Relaxed structures: P-3m1 MgBr2(0001) on Fm-3m CeO2(111)

1 cell of MgBr2(0001) on 1 of CeO2(111), with [2-1-10] along [10-1]; the film is strained by +0.3% and +0.3% in the plane and +0.3% along its normal. The learned potential PET-MAD placed the film on the substrate, for up to three pairs of terminations. DFT then relaxed up to 6 Å on each side of the interface, with the rest of the substrate held and the rest of the film rigid, and the same atoms of each slab alone.

The interface (6 Br, 6 Ce, 3 Mg and 12 O atoms), relaxed in r2SCAN+rVV10:
27
Lattice="3.8341 0 0 -1.917 3.3204 0 0 0 50.4" pbc="T T F"
O 0.004 0.002 7.556
Ce 1.919 1.106 8.311
O 0.002 2.215 9.11
O 1.918 1.107 10.631
Ce -0.002 2.216 11.427
O 0 0 12.201
O 0 2.214 13.763
Ce 0 0 14.546
O 1.917 1.107 15.329
O 0 0 16.894
Ce 1.917 1.107 17.677
O 0 2.214 18.459
O 1.917 1.107 20.025
Ce -0.001 2.214 20.808
O -0.001 0.001 21.604
O -0.001 2.214 23.126
Ce -0.001 0.001 23.915
O 1.915 1.108 24.675
Br 3.825 0.008 27.393
Mg 1.908 1.116 28.875
Br -0.009 2.223 30.375
Br 3.821 0.019 33.63
Mg 1.903 1.125 35.125
Br -0.014 2.232 36.619
Br 3.818 0.014 39.905
Mg 1.899 1.121 41.399
Br -0.015 2.229 42.9

The strained slab of P-3m1 MgBr2(0001) alone (6 Br and 3 Mg atoms), relaxed in r2SCAN+rVV10:
9
Lattice="3.8341 0 0 -1.917 3.3204 0 0 0 28.8" pbc="T T F"
Br 1.908 3.311 6.657
Mg 1.907 1.101 8.158
Br -0.009 2.204 9.65
Br 3.82 0.018 12.873
Mg 1.903 1.125 14.368
Br -0.014 2.232 15.862
Br 3.818 0.014 19.148
Mg 1.898 1.121 20.642
Br -0.016 2.229 22.143
